Relaxed point defects in Sr5S3Te2 (R-3m)

Each is one defect in a periodic cell, named by the atoms that it adds and removes. Nearby atoms may have rearranged, and its site needn't be the most stable one. Unless it was free, the lattice is the bulk crystal's, which may come from another functional.

One S vacancy (S23Sr40Te16), relaxed in r2SCAN+rVV10:
79
Lattice="8.8563 0 0 -4.4281 7.6697 0 17.7125 -10.2263 36.3616" pbc="T T T"
Sr 4.428 0.002 0.016
Sr 8.856 0 0.014
Sr 2.216 3.834 0.016
Sr 6.641 3.834 0.016
S 0 2.556 1.69
S 4.428 2.557 1.691
S -2.214 6.392 1.69
S 2.214 6.392 1.69
Sr 2.214 1.278 3.368
Sr 6.643 1.278 3.368
Sr 0 5.113 3.367
Sr 4.428 5.114 3.368
S 4.428 0 5.041
S 8.856 0 5.041
S 2.214 3.835 5.041
S 6.642 3.835 5.041
Sr 6.642 -1.278 6.717
Sr 11.07 -1.278 6.717
Sr 4.428 2.557 6.716
Sr 8.856 2.557 6.717
S 2.214 1.278 8.392
S 6.642 1.278 8.392
S 0 5.113 8.393
S 4.428 5.113 8.392
Sr 4.428 0 10.067
Sr 8.856 0 10.067
Sr 2.214 3.835 10.067
Sr 6.642 3.835 10.067
Te 6.642 -1.278 12.093
Te 11.07 -1.278 12.093
Te 4.428 2.557 12.093
Te 8.856 2.557 12.093
Sr 8.856 -2.557 14.117
Sr 13.284 -2.557 14.117
Sr 6.642 1.278 14.117
Sr 11.07 1.278 14.117
Te 11.07 -3.835 16.14
Te 15.499 -3.835 16.14
Te 8.856 0 16.14
Te 13.284 0 16.14
Sr 6.643 -1.278 18.166
Sr 11.069 -1.278 18.166
Sr 4.428 2.557 18.168
Sr 8.856 2.556 18.166
Te 8.856 -2.556 20.192
Te 13.284 -2.557 20.188
Te 6.643 1.278 20.192
Te 11.07 1.278 20.192
Sr 11.075 -3.832 22.217
Sr 15.494 -3.832 22.217
Sr 8.856 0 22.224
Sr 13.284 -0.005 22.217
Te 13.284 -5.113 24.249
Te 17.713 -5.113 24.241
Te 11.07 -1.278 24.249
Te 15.498 -1.278 24.249
Sr 15.517 -6.381 26.276
Sr 19.908 -6.381 26.276
Sr 13.284 -2.557 26.29
Sr 17.713 -2.578 26.276
S 17.713 -7.669 27.97
S 15.5 -3.835 27.97
S 19.926 -3.835 27.97
Sr 13.284 -5.094 29.664
Sr 17.713 -5.113 29.652
Sr 11.087 -1.288 29.664
Sr 15.482 -1.288 29.664
S 15.498 -6.392 31.337
S 19.927 -6.392 31.337
S 13.284 -2.557 31.338
S 17.713 -2.556 31.337
Sr 17.713 -7.664 33.025
Sr 22.141 -7.67 33.012
Sr 15.503 -3.838 33.025
Sr 19.922 -3.838 33.025
S 19.926 -8.948 34.696
S 24.355 -8.948 34.696
S 17.713 -5.113 34.701
S 22.141 -5.113 34.696
